Relaxed structures: P4/nmm HfSiS(001) on Im-3m W(100)

4 cells of HfSiS(001) on 5 of W(100), with [010] along [02-1]; the film is strained by +0.5% and +0.5% in the plane and −0.1% along its normal. The learned potential PET-MAD placed the film on the substrate, for up to three pairs of terminations. DFT then relaxed up to 6 Å on each side of the interface, with the rest of the substrate held and the rest of the film rigid, and the same atoms of each slab alone.

The interface (16 Hf, 16 S, 16 Si and 40 W atoms), relaxed in r2SCAN+rVV10:
88
Lattice="3.1589 6.3177 0 -6.3177 3.1589 0 0 0 40.32" pbc="T T F"
W -1.573 1.579 6.721
W -4.732 4.738 6.721
W -1.573 4.738 6.721
W 1.586 4.738 6.721
W -1.573 7.897 6.721
W -6.315 3.159 8.116
W -3.156 3.159 8.116
W 0.002 3.159 8.116
W -3.156 6.318 8.116
W 0.002 6.318 8.116
W -1.579 1.58 9.766
W -4.738 4.738 9.766
W -1.579 4.738 9.766
W 1.58 4.738 9.766
W -1.579 7.897 9.766
W 0 0 11.31
W -3.159 3.159 11.31
W 0 3.159 11.31
W -3.159 6.318 11.31
W 0 6.318 11.31
W -1.584 1.586 12.91
W -4.744 4.734 12.91
W -1.573 4.744 12.91
W 1.585 4.733 12.91
W -1.579 7.898 12.906
W 0 3.159 14.443
W -0.007 0.008 14.475
W -3.151 3.167 14.474
W -3.166 6.311 14.474
W 0.008 6.311 14.474
W -1.579 7.898 16.011
W -1.583 1.608 16.094
W -4.765 4.736 16.095
W -1.552 4.743 16.094
W 1.583 4.712 16.095
W -0.001 3.159 17.496
W -3.283 3.167 17.635
W -3.033 6.315 17.634
W 0.005 6.444 17.632
W -3.165 9.353 17.636
S -1.576 7.904 19.203
S -3.157 4.745 19.543
S 1.58 6.326 19.542
S 0.003 3.169 19.827
Hf -2.325 2.377 20.498
Hf -5.525 3.999 20.496
Hf -0.79 5.497 20.498
Hf -3.987 7.119 20.497
Si -0.787 1.575 22.643
Si -3.94 3.163 22.607
Si -1.591 3.958 22.644
Si 0.792 4.762 22.644
Si -4.722 5.538 22.643
Si -2.373 6.334 22.607
Si -0.004 7.111 22.607
Si -3.15 8.703 22.606
Hf 0.002 3.169 24.773
Hf -3.157 4.748 24.773
Hf 1.582 6.327 24.773
Hf -1.577 7.907 24.773
S -2.367 2.379 25.657
S -5.526 3.958 25.657
S -0.788 5.538 25.657
S -3.947 7.117 25.657
S 0.002 3.168 27.586
S -3.157 4.748 27.586
S 1.581 6.327 27.586
S -1.577 7.907 27.586
Hf -2.367 2.378 28.471
Hf -5.526 3.958 28.471
Hf -0.788 5.537 28.471
Hf -3.946 7.117 28.471
Si -0.788 1.591 30.594
Si -3.947 3.17 30.594
Si -1.578 3.959 30.594
Si 0.791 4.749 30.594
Si -4.737 5.539 30.594
Si -2.367 6.329 30.594
Si 0.001 7.118 30.594
Si -3.158 8.698 30.594
Hf 0.002 3.17 32.708
Hf -3.157 4.749 32.708
Hf 1.581 6.328 32.708
Hf -1.577 7.908 32.708
S -2.368 2.38 33.68
S -5.527 3.959 33.68
S -0.788 5.538 33.68
S -3.947 7.118 33.68

The strained slab of P4/nmm HfSiS(001) alone (16 Hf, 16 S and 16 Si atoms), relaxed in r2SCAN+rVV10:
48
Lattice="3.1589 6.3177 0 -6.3177 3.1589 0 0 0 28" pbc="T T F"
S 0.003 3.174 6.897
S -3.155 4.754 6.896
S 1.583 6.333 6.896
S -1.576 7.913 6.896
Hf -2.366 2.385 7.872
Hf -5.524 3.964 7.872
Hf -0.786 5.544 7.872
Hf -3.945 7.123 7.872
Si -0.786 1.595 10.003
Si -3.945 3.174 10.003
Si -1.576 3.964 10.003
Si 0.793 4.754 10.003
Si -4.735 5.543 10.003
Si -2.366 6.333 10.003
Si 0.003 7.123 10.003
Si -3.155 8.702 10.003
Hf 0.003 3.174 12.151
Hf -3.155 4.753 12.151
Hf 1.583 6.333 12.151
Hf -1.576 7.912 12.151
S -2.366 2.384 13.036
S -5.525 3.964 13.036
S -0.787 5.543 13.036
S -3.945 7.122 13.036
S 0.003 3.174 14.964
S -3.156 4.753 14.964
S 1.582 6.333 14.964
S -1.576 7.912 14.964
Hf -2.366 2.384 15.85
Hf -5.525 3.963 15.85
Hf -0.786 5.543 15.85
Hf -3.945 7.122 15.85
Si -0.787 1.596 17.973
Si -3.946 3.175 17.973
Si -1.577 3.965 17.972
Si 0.793 4.755 17.973
Si -4.736 5.544 17.972
Si -2.366 6.334 17.973
Si 0.002 7.124 17.972
Si -3.157 8.703 17.972
Hf 0.003 3.175 20.087
Hf -3.156 4.755 20.087
Hf 1.583 6.334 20.087
Hf -1.576 7.913 20.087
S -2.367 2.385 21.059
S -5.525 3.965 21.059
S -0.787 5.544 21.059
S -3.946 7.123 21.059
